Relaxed crystal structures

LiAgS (Fddd), relaxed in r2SCAN:
{"group": "Fddd", "origin": 2, "cell": {"a": 8.346, "b": 9.309, "c": 11.624}, "sites": [["Li", "16g", 0.125, 0.125, 0.4881], ["Ag", "16c", 0, 0, 0], ["S", "16f", 0.125, 0.4192, 0.125]]}

Ag2PbS2 (P-3m1), relaxed in r2SCAN:
{"group": "P-3m1", "cell": {"a": 4.26, "c": 7.086}, "sites": [["Pb", "1a", 0, 0, 0], ["Ag", "2d", "1/3", "2/3", 0.6187], ["S", "2d", "1/3", "2/3", 0.2399]]}

Ag2PbS2 (P-3m1), relaxed in HSE06:
{"group": "P-3m1", "cell": {"a": 4.284, "c": 7.053}, "sites": [["Pb", "1a", 0, 0, 0], ["Ag", "2d", "1/3", "2/3", 0.6234], ["S", "2d", "1/3", "2/3", 0.2402]]}

AgBiS2 (I41/amd), relaxed in r2SCAN:
{"group": "I4_1/amd", "origin": 1, "cell": {"a": 5.587, "c": 11.522}, "sites": [["Ag", "4a", 0, 0, 0], ["Bi", "4b", 0, 0, 0.5], ["S", "8e", 0, 0, 0.2546]]}

KTlAg2S2 (P4/nmm), relaxed in r2SCAN:
{"group": "P4/nmm", "origin": 2, "cell": {"a": 4.322, "c": 15.134}, "sites": [["Ag", "2a", 0.75, 0.25, 0], ["Ag", "2b", 0.75, 0.25, 0.5], ["S", "2c", 0.25, 0.25, 0.106], ["K", "2c", 0.25, 0.25, 0.3254], ["S", "2c", 0.25, 0.25, 0.6075], ["Tl", "2c", 0.25, 0.25, 0.8285]]}
